Relaxed surfaces of Cs6HgTl6Ge6 (R-3)

Miller indices refer to the conventional cell with roughly a = 16.1 Å, c = 9.9 Å. A slab's termination, or an adsorbate's site, needn't be the most stable one. Unless it was free, the lattice is the bulk crystal's, which may come from another functional.

A (01-12) slab (18 Cs, 18 Ge, 3 Hg and 18 Tl atoms), relaxed in PBEsol with the first 27 atoms held:
57
Lattice="9.7121 0 0 0 15.7845 0 0 0 31.7394" pbc="T T F"
Tl 7.591 8.495 12.916
Tl 2.246 14.394 12.904
Tl 1.266 1.993 13.265
Cs 1.668 6.627 13.36
Cs 4.929 1.265 13.654
Tl 5.331 5.899 13.748
Tl 4.351 9.282 14.11
Tl 8.719 15.181 14.097
Ge 8.226 6.003 14.77
Ge 7.075 10.49 15.194
Cs 0.669 11.898 15.223
Ge 9.19 8.6 15.414
Cs 4.87 13.163 15.758
Hg 6.597 7.892 15.87
Cs 8.324 2.622 15.981
Ge 4.004 7.184 16.325
Cs 2.814 3.887 16.516
Ge 6.12 5.295 16.546
Ge 4.969 9.782 16.97
Tl 4.476 0.603 17.642
Tl 8.843 6.502 17.63
Tl 7.863 9.885 17.991
Cs 8.265 14.519 18.086
Cs 1.814 9.157 18.38
Tl 2.217 13.791 18.474
Tl 1.237 1.39 18.836
Tl 5.604 7.289 18.823
Tl 1.553 1.203 7.993
Cs 4.85 14.837 8.678
Tl 8.509 12.925 9.102
Hg 9.186 15.688 9.509
Tl 7.179 1.947 9.569
Ge 1.642 13.975 10.1
Cs 3.739 3.732 10.297
Ge 0.44 2.514 10.549
Ge 2.372 0.649 10.748
Cs 8.034 5.168 11.189
Cs 1.381 10.64 11.226
Ge 7.258 15.165 11.567
Ge 9.309 13.457 11.802
Cs 6.038 11.915 11.921
Ge 8.188 1.748 12.235
Ge 5.006 14.037 19.504
Cs 7.157 3.869 19.819
Ge 3.886 2.328 19.937
Ge 5.936 0.62 20.172
Cs 2.102 5.145 20.514
Cs 5.161 10.616 20.551
Ge 1.11 15.136 20.991
Ge 3.042 13.271 21.191
Cs 9.456 12.053 21.442
Ge 1.84 1.809 21.639
Hg 4.009 0.097 22.231
Tl 6.015 13.837 22.17
Tl 4.686 2.86 22.638
Cs 8.344 0.948 23.061
Tl 1.93 14.582 23.747

A (0001) slab (24 Cs, 24 Ge, 4 Hg and 24 Tl atoms), relaxed in PBEsol with the first 38 atoms held:
76
Lattice="15.7845 0 0 7.8923 13.6698 0 0 0 31.3093" pbc="T T F"
Tl 13.791 0.454 13.046
Tl 1.39 1.499 13.046
Tl 8.495 11.716 13.046
Cs 9.157 0.799 13.274
Cs 4.006 5.34 13.274
Cs 10.514 7.531 13.274
Ge 16.493 6.523 13.507
Ge 13.187 9.795 13.507
Ge 17.674 11.022 13.507
Hg 15.785 9.113 13.976
Ge 13.895 7.205 14.445
Ge 18.382 8.431 14.445
Ge 15.076 11.704 14.445
Cs 14.519 3.758 14.677
Cs 21.055 10.695 14.677
Cs 11.779 12.887 14.677
Tl 6.502 3.058 14.905
Tl 9.885 4.102 14.905
Tl 7.289 6.51 14.905
Tl 16.388 7.16 16.404
Tl 13.791 9.568 16.404
Tl 17.175 10.612 16.404
Cs 11.898 0.783 16.632
Cs 2.622 2.974 16.632
Cs 9.157 9.912 16.632
Ge 8.6 1.966 16.864
Ge 5.295 5.238 16.864
Ge 9.782 6.465 16.864
Hg 7.892 4.557 17.334
Ge 6.003 2.648 17.803
Ge 10.49 3.875 17.803
Ge 7.184 7.147 17.803
Cs 13.163 6.139 18.035
Cs 19.671 8.33 18.035
Cs 14.519 12.871 18.035
Tl 15.181 1.953 18.263
Tl 22.287 12.171 18.263
Tl 9.885 13.215 18.263
Tl 14.636 2.529 8.202
Tl 22.061 11.411 8.202
Tl 10.656 13.4 8.202
Hg 0 0 8.914
Cs 16.741 5.269 9.853
Cs 11.977 10.207 9.853
Cs 18.636 11.864 9.853
Ge 13.279 0.62 10.214
Ge 1.79 1.86 10.214
Ge 8.608 11.19 10.214
Cs 5.158 1.249 11.125
Ge 15.122 2.358 11.094
Cs 12.124 3.842 11.125
Cs 6.395 8.579 11.125
Ge 21.966 11.918 11.094
Ge 10.265 13.064 11.094
Tl 14.346 7.663 11.546
Tl 17.76 8.592 11.546
Tl 15.248 11.084 11.546
Tl 8.429 2.585 19.763
Tl 5.917 5.078 19.763
Tl 9.331 6.007 19.763
Ge 13.412 0.605 20.215
Ge 1.711 1.752 20.215
Cs 17.282 5.091 20.185
Cs 11.553 9.827 20.185
Ge 8.554 11.312 20.215
Cs 18.519 12.421 20.185
Ge 15.069 2.48 21.095
Ge 21.887 11.81 21.095
Ge 10.398 13.05 21.095
Cs 5.041 1.806 21.456
Cs 11.7 3.463 21.456
Cs 6.936 8.401 21.456
Hg 0 0 22.396
Tl 13.02 0.27 23.107
Tl 1.616 2.259 23.107
Tl 9.04 11.141 23.107
